Relaxed structures from a DFT study of interstitial H at the coherent twin boundary on (10-12) in Ru (P63/mmc)

They can include metastable forms and reference structures, such as a clean host or a free molecule. Learned potentials proposed many of the starting structures, and made any amorphous part.

A guest at one site (HRu264), relaxed in r2SCAN:
265
Lattice="8.1128 -6.3332 0 8.1128 6.3332 0 0 0 34.8499" pbc="T T T"
Ru 2.704 -0.397 0.455
Ru 5.409 -0.396 0.457
Ru 8.113 -0.395 0.457
Ru 10.817 -0.395 0.457
Ru 13.522 -0.395 0.457
Ru 8.113 5.937 0.457
Ru 5.409 -4.144 0.976
Ru 8.113 -4.145 0.976
Ru 10.817 -4.145 0.974
Ru 5.409 2.188 0.976
Ru 8.113 2.189 0.976
Ru 10.817 2.187 0.975
Ru 4.057 -2.136 2.014
Ru 6.761 -2.136 2.013
Ru 9.465 -2.136 2.011
Ru 12.17 -2.136 2.011
Ru 6.761 4.198 2.013
Ru 9.465 4.197 2.014
Ru 1.352 0.456 2.554
Ru 4.057 0.456 2.554
Ru 6.76 0.459 2.554
Ru 9.464 0.458 2.554
Ru 12.17 0.458 2.554
Ru 14.875 0.459 2.554
Ru 5.41 -3.857 3.61
Ru 8.113 -3.859 3.611
Ru 10.817 -3.86 3.605
Ru 5.409 2.474 3.611
Ru 8.111 2.476 3.61
Ru 10.817 2.476 3.611
Ru 2.704 -1.271 4.106
Ru 5.409 -1.269 4.107
Ru 8.113 -1.271 4.107
Ru 10.817 -1.268 4.098
Ru 13.521 -1.271 4.107
Ru 8.113 5.064 4.107
Ru 1.348 0.72 5.185
Ru 4.061 0.72 5.185
Ru 6.762 0.72 5.185
Ru 9.465 0.723 5.184
Ru 12.17 0.723 5.184
Ru 14.872 0.72 5.185
Ru 4.056 -3.03 5.717
Ru 6.763 -3.031 5.718
Ru 9.452 -3.033 5.697
Ru 12.182 -3.033 5.697
Ru 6.758 3.302 5.718
Ru 9.465 3.303 5.717
Ru 2.704 -1.035 6.687
Ru 5.41 -1.035 6.688
Ru 8.108 -1.028 6.687
Ru 10.817 -0.993 6.678
Ru 13.526 -1.028 6.687
Ru 8.112 5.298 6.688
Ru 8.107 -4.644 7.331
Ru 2.704 1.638 7.318
Ru 5.415 1.689 7.331
Ru 8.112 1.697 7.329
Ru 10.817 1.696 7.328
Ru 13.523 1.697 7.329
H 10.817 -2.778 7.37
Ru 4.057 -2.75 8.639
Ru 6.759 -2.751 8.64
Ru 1.347 -0.167 8.643
Ru 4.062 -0.167 8.643
Ru 6.761 -0.16 8.642
Ru 14.873 -0.16 8.642
Ru 9.458 -0.146 8.646
Ru 12.177 -0.146 8.646
Ru 6.763 3.582 8.64
Ru 9.465 3.583 8.639
Ru 9.437 -2.739 8.692
Ru 12.198 -2.739 8.692
Ru 8.108 -4.648 9.955
Ru 2.704 1.673 9.966
Ru 5.414 1.686 9.955
Ru 8.113 1.694 9.951
Ru 10.817 1.697 9.951
Ru 13.521 1.694 9.951
Ru 2.704 -1.038 10.595
Ru 5.411 -1.039 10.597
Ru 8.116 -1.038 10.593
Ru 10.817 -1.033 10.594
Ru 13.518 -1.038 10.593
Ru 8.11 5.294 10.597
Ru 4.057 -3.034 11.563
Ru 6.762 -3.036 11.565
Ru 9.465 -3.035 11.561
Ru 12.169 -3.035 11.561
Ru 6.76 3.298 11.565
Ru 9.465 3.299 11.563
Ru 1.351 0.716 12.096
Ru 4.057 0.716 12.096
Ru 6.76 0.718 12.096
Ru 9.464 0.719 12.095
Ru 12.17 0.719 12.095
Ru 14.875 0.718 12.096
Ru 2.704 -1.273 13.175
Ru 5.409 -1.272 13.174
Ru 8.113 -1.273 13.171
Ru 10.817 -1.273 13.171
Ru 13.521 -1.273 13.171
Ru 8.113 5.061 13.174
Ru 5.409 -3.862 13.668
Ru 8.113 -3.862 13.668
Ru 10.817 -3.862 13.668
Ru 5.408 2.471 13.668
Ru 8.113 2.472 13.668
Ru 10.817 2.472 13.666
Ru 1.352 0.453 14.725
Ru 4.056 0.453 14.725
Ru 6.761 0.453 14.726
Ru 9.465 0.453 14.724
Ru 12.169 0.453 14.724
Ru 14.873 0.453 14.726
Ru 4.057 -2.14 15.266
Ru 6.761 -2.139 15.265
Ru 9.465 -2.14 15.265
Ru 12.169 -2.14 15.265
Ru 6.76 4.194 15.265
Ru 9.465 4.194 15.266
Ru 5.409 -4.148 16.302
Ru 8.113 -4.148 16.302
Ru 10.817 -4.148 16.303
Ru 5.408 2.185 16.302
Ru 8.113 2.185 16.302
Ru 10.817 2.184 16.303
Ru 2.704 -0.399 16.822
Ru 5.409 -0.399 16.821
Ru 8.113 -0.399 16.821
Ru 10.817 -0.398 16.821
Ru 13.521 -0.399 16.821
Ru 8.113 5.935 16.821
Ru 4.057 -2.418 17.888
Ru 6.761 -2.419 17.888
Ru 9.465 -2.418 17.887
Ru 12.169 -2.418 17.887
Ru 6.761 3.915 17.888
Ru 9.465 3.915 17.888
Ru 6.761 -5.002 18.407
Ru 9.465 -5.002 18.407
Ru 4.057 1.331 18.407
Ru 6.761 1.331 18.407
Ru 9.465 1.331 18.407
Ru 12.169 1.331 18.407
Ru 2.704 -0.677 19.444
Ru 5.409 -0.677 19.444
Ru 8.113 -0.677 19.444
Ru 10.817 -0.677 19.444
Ru 13.521 -0.677 19.444
Ru 8.113 5.656 19.444
Ru 5.409 -3.27 19.985
Ru 8.113 -3.27 19.985
Ru 10.817 -3.27 19.985
Ru 5.409 3.063 19.985
Ru 8.113 3.063 19.985
Ru 10.817 3.063 19.985
Ru 1.352 1.044 21.042
Ru 4.057 1.044 21.042
Ru 6.761 1.045 21.042
Ru 9.465 1.044 21.042
Ru 12.169 1.044 21.042
Ru 14.874 1.045 21.042
Ru 4.057 -1.545 21.536
Ru 6.761 -1.544 21.536
Ru 9.465 -1.545 21.536
Ru 12.169 -1.545 21.536
Ru 6.761 4.789 21.536
Ru 9.465 4.789 21.536
Ru 5.409 -3.534 22.615
Ru 8.113 -3.534 22.614
Ru 10.817 -3.534 22.615
Ru 5.409 2.799 22.614
Ru 8.113 2.799 22.615
Ru 10.817 2.799 22.614
Ru 8.113 -6.115 23.146
Ru 2.704 0.218 23.146
Ru 5.409 0.218 23.146
Ru 8.113 0.218 23.146
Ru 10.817 0.218 23.146
Ru 13.521 0.218 23.146
Ru 4.057 -1.78 24.114
Ru 6.761 -1.779 24.114
Ru 9.465 -1.779 24.114
Ru 12.169 -1.779 24.114
Ru 6.761 4.554 24.114
Ru 9.465 4.554 24.114
Ru 6.761 -4.508 24.755
Ru 9.465 -4.508 24.755
Ru 4.057 1.825 24.755
Ru 6.761 1.825 24.755
Ru 9.465 1.825 24.755
Ru 12.169 1.825 24.755
Ru 5.409 -2.656 26.064
Ru 8.113 -2.656 26.064
Ru 10.817 -2.656 26.064
Ru 2.704 -0.067 26.064
Ru 5.409 -0.067 26.064
Ru 8.113 -0.067 26.064
Ru 10.817 -0.067 26.064
Ru 13.522 -0.067 26.064
Ru 5.409 3.677 26.064
Ru 8.113 3.677 26.064
Ru 10.817 3.677 26.064
Ru 8.113 6.266 26.064
Ru 6.761 -4.508 27.373
Ru 9.465 -4.508 27.373
Ru 4.057 1.825 27.373
Ru 6.761 1.825 27.373
Ru 9.465 1.825 27.373
Ru 12.169 1.825 27.373
Ru 4.057 -1.778 28.014
Ru 6.761 -1.778 28.014
Ru 9.465 -1.778 28.014
Ru 12.169 -1.778 28.014
Ru 6.761 4.555 28.014
Ru 9.465 4.555 28.014
Ru 8.113 -6.114 28.982
Ru 2.704 0.219 28.982
Ru 5.409 0.219 28.982
Ru 8.113 0.219 28.982
Ru 10.817 0.219 28.982
Ru 13.522 0.219 28.982
Ru 5.409 -3.533 29.513
Ru 8.113 -3.533 29.513
Ru 10.817 -3.533 29.513
Ru 5.409 2.801 29.513
Ru 8.113 2.801 29.513
Ru 10.817 2.8 29.514
Ru 4.057 -1.543 30.592
Ru 6.761 -1.543 30.592
Ru 9.465 -1.543 30.592
Ru 12.169 -1.543 30.592
Ru 6.761 4.791 30.592
Ru 9.465 4.791 30.592
Ru 1.352 1.047 31.086
Ru 4.057 1.047 31.086
Ru 6.761 1.047 31.086
Ru 9.465 1.047 31.087
Ru 12.169 1.047 31.087
Ru 14.873 1.047 31.086
Ru 5.409 -3.268 32.144
Ru 8.113 -3.268 32.143
Ru 10.817 -3.268 32.143
Ru 5.409 3.065 32.143
Ru 8.113 3.065 32.144
Ru 10.817 3.065 32.144
Ru 2.704 -0.675 32.684
Ru 5.409 -0.675 32.684
Ru 8.113 -0.675 32.684
Ru 10.817 -0.675 32.684
Ru 13.521 -0.675 32.684
Ru 8.113 5.658 32.684
Ru 6.761 -4.999 33.722
Ru 9.465 -5 33.721
Ru 4.056 1.333 33.721
Ru 6.761 1.334 33.722
Ru 9.465 1.334 33.722
Ru 12.17 1.334 33.722
Ru 4.057 -2.415 34.24
Ru 6.761 -2.415 34.24
Ru 9.465 -2.415 34.24
Ru 12.169 -2.415 34.24
Ru 6.761 3.918 34.24
Ru 9.465 3.918 34.24

A guest at one site (HRu264), relaxed in r2SCAN:
265
Lattice="8.1128 -6.3332 0 8.1128 6.3332 0 0 0 34.8499" pbc="T T T"
Ru 2.705 -0.396 0.457
Ru 5.409 -0.395 0.457
Ru 8.113 -0.396 0.457
Ru 10.817 -0.395 0.457
Ru 13.521 -0.396 0.457
Ru 8.113 5.937 0.457
Ru 5.409 -4.145 0.976
Ru 8.113 -4.146 0.975
Ru 10.817 -4.145 0.976
Ru 5.409 2.188 0.976
Ru 8.113 2.188 0.976
Ru 10.817 2.188 0.976
Ru 4.056 -2.137 2.013
Ru 6.761 -2.137 2.011
Ru 9.465 -2.137 2.011
Ru 12.17 -2.137 2.013
Ru 6.76 4.196 2.013
Ru 9.466 4.196 2.013
Ru 1.352 0.456 2.553
Ru 4.057 0.456 2.553
Ru 6.761 0.457 2.554
Ru 9.465 0.457 2.554
Ru 12.169 0.456 2.553
Ru 14.874 0.456 2.553
Ru 5.409 -3.86 3.611
Ru 8.113 -3.859 3.611
Ru 10.817 -3.86 3.611
Ru 5.408 2.476 3.611
Ru 8.113 2.475 3.611
Ru 10.818 2.476 3.611
Ru 2.705 -1.27 4.107
Ru 5.408 -1.271 4.103
Ru 8.113 -1.27 4.1
Ru 10.818 -1.271 4.103
Ru 13.521 -1.27 4.107
Ru 8.113 5.063 4.105
Ru 1.354 0.719 5.184
Ru 4.058 0.719 5.182
Ru 6.762 0.719 5.185
Ru 9.464 0.719 5.185
Ru 12.168 0.719 5.182
Ru 14.872 0.719 5.184
Ru 4.058 -3.032 5.714
Ru 6.758 -3.033 5.713
Ru 9.468 -3.033 5.713
Ru 12.168 -3.032 5.714
Ru 6.761 3.301 5.717
Ru 9.465 3.301 5.717
Ru 2.704 -1.035 6.691
Ru 5.402 -1.032 6.675
Ru 8.113 -1.018 6.666
Ru 10.824 -1.032 6.675
Ru 13.522 -1.035 6.691
Ru 8.113 5.299 6.682
Ru 8.113 -4.65 7.325
Ru 2.708 1.681 7.324
Ru 5.408 1.701 7.33
Ru 8.113 1.695 7.326
Ru 10.818 1.701 7.33
Ru 13.518 1.681 7.324
Ru 4.055 -2.753 8.64
Ru 6.724 -2.787 8.64
Ru 9.502 -2.787 8.64
Ru 12.171 -2.753 8.64
H 8.113 -1.565 8.64
Ru 1.339 -0.163 8.64
Ru 4.072 -0.161 8.64
Ru 12.154 -0.161 8.64
Ru 14.887 -0.163 8.64
Ru 6.719 -0.144 8.64
Ru 9.507 -0.144 8.64
Ru 6.764 3.585 8.64
Ru 9.462 3.585 8.64
Ru 5.408 1.701 9.949
Ru 10.818 1.701 9.949
Ru 8.113 -4.65 9.955
Ru 2.708 1.681 9.955
Ru 8.113 1.695 9.953
Ru 13.518 1.681 9.955
Ru 2.704 -1.035 10.589
Ru 5.402 -1.032 10.605
Ru 8.113 -1.018 10.614
Ru 10.824 -1.032 10.605
Ru 13.522 -1.035 10.589
Ru 8.113 5.299 10.597
Ru 4.058 -3.032 11.565
Ru 6.758 -3.033 11.567
Ru 9.468 -3.033 11.567
Ru 12.168 -3.032 11.565
Ru 6.761 3.301 11.562
Ru 9.465 3.301 11.562
Ru 1.354 0.719 12.096
Ru 4.058 0.719 12.098
Ru 6.762 0.719 12.095
Ru 9.464 0.719 12.095
Ru 12.168 0.719 12.098
Ru 14.872 0.719 12.096
Ru 2.705 -1.27 13.173
Ru 5.408 -1.271 13.177
Ru 8.113 -1.27 13.18
Ru 10.818 -1.271 13.177
Ru 13.521 -1.27 13.173
Ru 8.113 5.063 13.174
Ru 5.409 -3.86 13.669
Ru 8.113 -3.859 13.668
Ru 10.817 -3.86 13.669
Ru 5.408 2.476 13.669
Ru 8.113 2.475 13.668
Ru 10.818 2.476 13.669
Ru 1.352 0.456 14.726
Ru 4.057 0.456 14.727
Ru 6.761 0.457 14.726
Ru 9.465 0.457 14.726
Ru 12.169 0.456 14.727
Ru 14.874 0.456 14.726
Ru 4.056 -2.137 15.267
Ru 6.761 -2.137 15.268
Ru 9.465 -2.137 15.268
Ru 12.17 -2.137 15.267
Ru 6.76 4.196 15.266
Ru 9.466 4.196 15.266
Ru 5.409 -4.145 16.304
Ru 8.113 -4.146 16.305
Ru 10.817 -4.145 16.304
Ru 5.409 2.188 16.304
Ru 8.113 2.188 16.303
Ru 10.817 2.188 16.304
Ru 2.705 -0.396 16.823
Ru 5.409 -0.395 16.822
Ru 8.113 -0.396 16.823
Ru 10.817 -0.395 16.822
Ru 13.521 -0.396 16.823
Ru 8.113 5.937 16.823
Ru 4.057 -2.415 17.889
Ru 6.761 -2.416 17.889
Ru 9.465 -2.416 17.889
Ru 12.169 -2.415 17.889
Ru 6.761 3.918 17.889
Ru 9.465 3.918 17.889
Ru 6.761 -5 18.408
Ru 9.465 -5 18.408
Ru 4.057 1.334 18.408
Ru 6.761 1.334 18.408
Ru 9.465 1.334 18.408
Ru 12.169 1.334 18.408
Ru 2.705 -0.674 19.445
Ru 5.409 -0.675 19.445
Ru 8.113 -0.674 19.445
Ru 10.817 -0.675 19.445
Ru 13.521 -0.674 19.445
Ru 8.113 5.659 19.445
Ru 5.409 -3.267 19.986
Ru 8.113 -3.267 19.986
Ru 10.817 -3.267 19.986
Ru 5.409 3.066 19.986
Ru 8.113 3.066 19.985
Ru 10.817 3.066 19.986
Ru 1.352 1.048 21.043
Ru 4.057 1.047 21.043
Ru 6.761 1.047 21.043
Ru 9.465 1.047 21.043
Ru 12.169 1.047 21.043
Ru 14.874 1.048 21.043
Ru 4.057 -1.542 21.537
Ru 6.761 -1.542 21.537
Ru 9.465 -1.542 21.537
Ru 12.169 -1.542 21.537
Ru 6.761 4.791 21.537
Ru 9.465 4.791 21.537
Ru 5.409 -3.531 22.616
Ru 8.113 -3.531 22.615
Ru 10.817 -3.531 22.616
Ru 5.409 2.802 22.615
Ru 8.113 2.802 22.615
Ru 10.817 2.802 22.615
Ru 8.113 -6.113 23.147
Ru 2.705 0.221 23.147
Ru 5.409 0.221 23.147
Ru 8.113 0.221 23.147
Ru 10.817 0.221 23.147
Ru 13.521 0.221 23.147
Ru 4.057 -1.777 24.115
Ru 6.761 -1.777 24.115
Ru 9.465 -1.777 24.115
Ru 12.169 -1.777 24.115
Ru 6.761 4.556 24.115
Ru 9.465 4.556 24.115
Ru 6.761 -4.506 24.756
Ru 9.465 -4.506 24.756
Ru 4.057 1.827 24.756
Ru 6.761 1.827 24.756
Ru 9.465 1.827 24.756
Ru 12.169 1.827 24.756
Ru 5.409 -2.654 26.065
Ru 8.113 -2.654 26.065
Ru 10.817 -2.654 26.065
Ru 2.705 -0.065 26.065
Ru 5.409 -0.065 26.065
Ru 8.113 -0.065 26.065
Ru 10.817 -0.065 26.065
Ru 13.521 -0.065 26.065
Ru 5.409 3.679 26.065
Ru 8.113 3.679 26.065
Ru 10.817 3.679 26.065
Ru 8.113 6.268 26.065
Ru 6.761 -4.506 27.374
Ru 9.465 -4.506 27.374
Ru 4.057 1.827 27.374
Ru 6.761 1.827 27.374
Ru 9.465 1.827 27.374
Ru 12.169 1.827 27.374
Ru 4.057 -1.777 28.014
Ru 6.761 -1.777 28.014
Ru 9.465 -1.777 28.014
Ru 12.169 -1.777 28.014
Ru 6.761 4.556 28.014
Ru 9.465 4.556 28.014
Ru 8.113 -6.113 28.983
Ru 2.705 0.221 28.983
Ru 5.409 0.221 28.983
Ru 8.113 0.221 28.983
Ru 10.817 0.221 28.983
Ru 13.521 0.221 28.983
Ru 5.409 -3.531 29.514
Ru 8.113 -3.531 29.514
Ru 10.817 -3.531 29.514
Ru 5.409 2.802 29.514
Ru 8.113 2.802 29.514
Ru 10.817 2.802 29.514
Ru 4.057 -1.542 30.593
Ru 6.761 -1.542 30.592
Ru 9.465 -1.542 30.592
Ru 12.169 -1.542 30.593
Ru 6.761 4.791 30.593
Ru 9.465 4.791 30.593
Ru 1.352 1.048 31.087
Ru 4.057 1.047 31.087
Ru 6.761 1.047 31.087
Ru 9.465 1.047 31.087
Ru 12.169 1.047 31.087
Ru 14.874 1.048 31.087
Ru 5.409 -3.267 32.144
Ru 8.113 -3.267 32.143
Ru 10.817 -3.267 32.144
Ru 5.409 3.066 32.144
Ru 8.113 3.066 32.144
Ru 10.817 3.066 32.144
Ru 2.705 -0.674 32.685
Ru 5.409 -0.675 32.684
Ru 8.113 -0.674 32.684
Ru 10.817 -0.675 32.684
Ru 13.521 -0.674 32.685
Ru 8.113 5.659 32.684
Ru 6.761 -5 33.721
Ru 9.465 -5 33.721
Ru 4.057 1.334 33.721
Ru 6.761 1.334 33.722
Ru 9.465 1.334 33.722
Ru 12.169 1.334 33.721
Ru 4.057 -2.415 34.24
Ru 6.761 -2.416 34.24
Ru 9.465 -2.416 34.24
Ru 12.169 -2.415 34.24
Ru 6.761 3.918 34.241
Ru 9.465 3.918 34.241

A guest at one site (HRu264), relaxed in r2SCAN:
265
Lattice="8.1128 -6.3332 0 8.1128 6.3332 0 0 0 34.8499" pbc="T T T"
Ru 2.705 -0.399 0.455
Ru 5.409 -0.399 0.456
Ru 8.113 -0.398 0.456
Ru 10.817 -0.398 0.456
Ru 13.521 -0.399 0.456
Ru 8.113 5.934 0.455
Ru 5.409 -4.148 0.975
Ru 8.113 -4.149 0.974
Ru 10.817 -4.149 0.974
Ru 5.409 2.185 0.975
Ru 8.113 2.185 0.976
Ru 10.817 2.185 0.976
Ru 4.057 -2.14 2.012
Ru 6.761 -2.14 2.011
Ru 9.465 -2.141 2.011
Ru 12.169 -2.14 2.011
Ru 6.761 4.194 2.012
Ru 9.465 4.192 2.011
Ru 1.352 0.453 2.551
Ru 4.057 0.451 2.55
Ru 6.761 0.453 2.552
Ru 9.465 0.453 2.553
Ru 12.169 0.453 2.552
Ru 14.873 0.451 2.55
Ru 5.408 -3.863 3.609
Ru 8.112 -3.863 3.607
Ru 10.818 -3.863 3.607
Ru 5.409 2.47 3.609
Ru 8.113 2.471 3.611
Ru 10.818 2.471 3.611
Ru 2.705 -1.275 4.104
Ru 5.41 -1.273 4.105
Ru 8.112 -1.274 4.104
Ru 10.818 -1.274 4.104
Ru 13.52 -1.273 4.105
Ru 8.113 5.058 4.104
Ru 1.352 0.713 5.175
Ru 4.059 0.716 5.18
Ru 6.759 0.719 5.181
Ru 9.465 0.717 5.183
Ru 12.171 0.719 5.181
Ru 14.871 0.716 5.18
Ru 4.058 -3.034 5.716
Ru 6.759 -3.035 5.712
Ru 9.465 -3.034 5.706
Ru 12.171 -3.035 5.712
Ru 6.76 3.299 5.716
Ru 9.465 3.297 5.714
Ru 2.706 -1.039 6.685
Ru 5.408 -1.036 6.683
Ru 8.114 -1.033 6.678
Ru 10.816 -1.033 6.678
Ru 13.523 -1.036 6.683
Ru 8.112 5.294 6.685
Ru 8.099 -4.667 7.311
Ru 2.718 1.667 7.311
Ru 5.408 1.694 7.327
Ru 8.116 1.691 7.33
Ru 10.814 1.691 7.33
Ru 13.522 1.694 7.327
Ru 9.465 -2.78 8.459
Ru 6.757 -2.753 8.636
Ru 12.173 -2.753 8.636
Ru 4.058 -2.749 8.636
Ru 1.352 -0.165 8.639
Ru 4.057 -0.162 8.639
Ru 6.757 -0.156 8.632
Ru 9.465 -0.151 8.632
Ru 12.173 -0.156 8.632
Ru 14.874 -0.162 8.639
Ru 6.759 3.584 8.636
Ru 9.465 3.581 8.644
Ru 8.112 -4.648 9.946
Ru 2.705 1.686 9.946
Ru 5.406 1.698 9.947
Ru 13.524 1.698 9.947
Ru 8.111 1.698 9.951
Ru 10.82 1.698 9.951
H 9.465 -2.094 10.094
Ru 2.702 -1.032 10.594
Ru 5.408 -1.036 10.592
Ru 8.069 -0.995 10.609
Ru 10.861 -0.995 10.609
Ru 13.523 -1.036 10.592
Ru 8.116 5.301 10.594
Ru 9.465 -3.061 11.629
Ru 4.057 -3.03 11.565
Ru 6.762 -3.034 11.566
Ru 12.169 -3.034 11.566
Ru 6.76 3.303 11.565
Ru 9.465 3.304 11.561
Ru 1.352 0.717 12.092
Ru 4.057 0.721 12.094
Ru 6.763 0.724 12.1
Ru 9.465 0.722 12.098
Ru 12.168 0.724 12.1
Ru 14.873 0.721 12.094
Ru 2.704 -1.27 13.174
Ru 5.409 -1.27 13.175
Ru 8.11 -1.271 13.187
Ru 10.821 -1.271 13.187
Ru 13.521 -1.27 13.175
Ru 8.113 5.064 13.174
Ru 5.409 -3.857 13.671
Ru 8.105 -3.862 13.683
Ru 10.826 -3.862 13.683
Ru 5.408 2.476 13.671
Ru 8.112 2.477 13.671
Ru 10.818 2.477 13.671
Ru 1.352 0.455 14.73
Ru 4.058 0.457 14.727
Ru 6.759 0.459 14.731
Ru 9.465 0.457 14.729
Ru 12.171 0.459 14.731
Ru 14.872 0.457 14.727
Ru 4.057 -2.136 15.269
Ru 6.759 -2.135 15.273
Ru 9.465 -2.137 15.275
Ru 12.171 -2.135 15.273
Ru 6.761 4.197 15.269
Ru 9.465 4.198 15.268
Ru 5.409 -4.145 16.307
Ru 8.112 -4.145 16.311
Ru 10.818 -4.145 16.311
Ru 5.409 2.188 16.307
Ru 8.113 2.189 16.307
Ru 10.817 2.189 16.307
Ru 2.705 -0.396 16.826
Ru 5.408 -0.395 16.826
Ru 8.113 -0.395 16.826
Ru 10.817 -0.395 16.826
Ru 13.522 -0.395 16.826
Ru 8.113 5.937 16.826
Ru 4.057 -2.415 17.891
Ru 6.761 -2.415 17.893
Ru 9.465 -2.415 17.893
Ru 12.169 -2.415 17.893
Ru 6.761 3.918 17.891
Ru 9.465 3.917 17.893
Ru 6.761 -4.999 18.411
Ru 9.465 -5.001 18.413
Ru 4.057 1.334 18.411
Ru 6.761 1.334 18.411
Ru 9.465 1.335 18.41
Ru 12.17 1.334 18.411
Ru 2.705 -0.675 19.448
Ru 5.409 -0.675 19.448
Ru 8.113 -0.674 19.448
Ru 10.817 -0.674 19.448
Ru 13.522 -0.675 19.448
Ru 8.113 5.659 19.448
Ru 5.409 -3.268 19.989
Ru 8.113 -3.268 19.989
Ru 10.817 -3.268 19.989
Ru 5.409 3.066 19.989
Ru 8.113 3.066 19.988
Ru 10.817 3.066 19.988
Ru 1.352 1.047 21.046
Ru 4.057 1.047 21.046
Ru 6.761 1.047 21.045
Ru 9.465 1.047 21.045
Ru 12.169 1.047 21.045
Ru 14.874 1.047 21.046
Ru 4.057 -1.542 21.539
Ru 6.761 -1.542 21.54
Ru 9.465 -1.542 21.54
Ru 12.169 -1.542 21.54
Ru 6.761 4.791 21.539
Ru 9.465 4.791 21.54
Ru 5.409 -3.532 22.618
Ru 8.113 -3.532 22.618
Ru 10.817 -3.532 22.618
Ru 5.409 2.801 22.618
Ru 8.113 2.801 22.618
Ru 10.817 2.801 22.618
Ru 8.113 -6.113 23.149
Ru 2.704 0.22 23.149
Ru 5.409 0.22 23.149
Ru 8.113 0.22 23.149
Ru 10.817 0.22 23.149
Ru 13.522 0.22 23.149
Ru 4.056 -1.777 24.117
Ru 6.761 -1.777 24.117
Ru 9.465 -1.777 24.117
Ru 12.17 -1.777 24.117
Ru 6.761 4.556 24.117
Ru 9.465 4.556 24.117
Ru 6.761 -4.507 24.758
Ru 9.465 -4.507 24.758
Ru 4.057 1.826 24.758
Ru 6.761 1.826 24.758
Ru 9.465 1.826 24.758
Ru 12.169 1.826 24.758
Ru 5.409 -2.655 26.066
Ru 8.113 -2.655 26.066
Ru 10.818 -2.655 26.066
Ru 2.704 -0.067 26.066
Ru 5.409 -0.066 26.066
Ru 8.113 -0.066 26.066
Ru 10.817 -0.066 26.066
Ru 13.522 -0.066 26.066
Ru 5.409 3.678 26.066
Ru 8.113 3.678 26.066
Ru 10.817 3.678 26.066
Ru 8.113 6.267 26.066
Ru 6.761 -4.508 27.375
Ru 9.465 -4.508 27.375
Ru 4.057 1.825 27.375
Ru 6.761 1.825 27.375
Ru 9.465 1.826 27.375
Ru 12.169 1.825 27.375
Ru 4.057 -1.779 28.015
Ru 6.761 -1.779 28.015
Ru 9.465 -1.779 28.015
Ru 12.169 -1.779 28.015
Ru 6.761 4.554 28.015
Ru 9.465 4.554 28.015
Ru 8.113 -6.115 28.983
Ru 2.705 0.218 28.983
Ru 5.409 0.219 28.983
Ru 8.113 0.219 28.983
Ru 10.817 0.219 28.983
Ru 13.521 0.219 28.983
Ru 5.409 -3.534 29.514
Ru 8.113 -3.534 29.514
Ru 10.817 -3.534 29.514
Ru 5.409 2.799 29.514
Ru 8.113 2.8 29.514
Ru 10.817 2.8 29.514
Ru 4.057 -1.544 30.593
Ru 6.761 -1.544 30.593
Ru 9.465 -1.544 30.593
Ru 12.169 -1.544 30.593
Ru 6.761 4.789 30.593
Ru 9.465 4.789 30.593
Ru 1.352 1.045 31.086
Ru 4.057 1.045 31.086
Ru 6.761 1.045 31.086
Ru 9.465 1.045 31.087
Ru 12.169 1.045 31.086
Ru 14.874 1.045 31.086
Ru 5.409 -3.27 32.144
Ru 8.113 -3.27 32.143
Ru 10.817 -3.27 32.143
Ru 5.409 3.063 32.144
Ru 8.113 3.063 32.144
Ru 10.817 3.063 32.144
Ru 2.704 -0.677 32.684
Ru 5.409 -0.677 32.684
Ru 8.113 -0.677 32.684
Ru 10.817 -0.677 32.684
Ru 13.521 -0.677 32.684
Ru 8.113 5.656 32.684
Ru 6.761 -5.003 33.72
Ru 9.465 -5.003 33.72
Ru 4.057 1.33 33.72
Ru 6.761 1.331 33.721
Ru 9.465 1.33 33.721
Ru 12.169 1.331 33.721
Ru 4.057 -2.419 34.24
Ru 6.761 -2.419 34.24
Ru 9.465 -2.419 34.24
Ru 12.169 -2.419 34.24
Ru 6.761 3.914 34.24
Ru 9.465 3.915 34.241
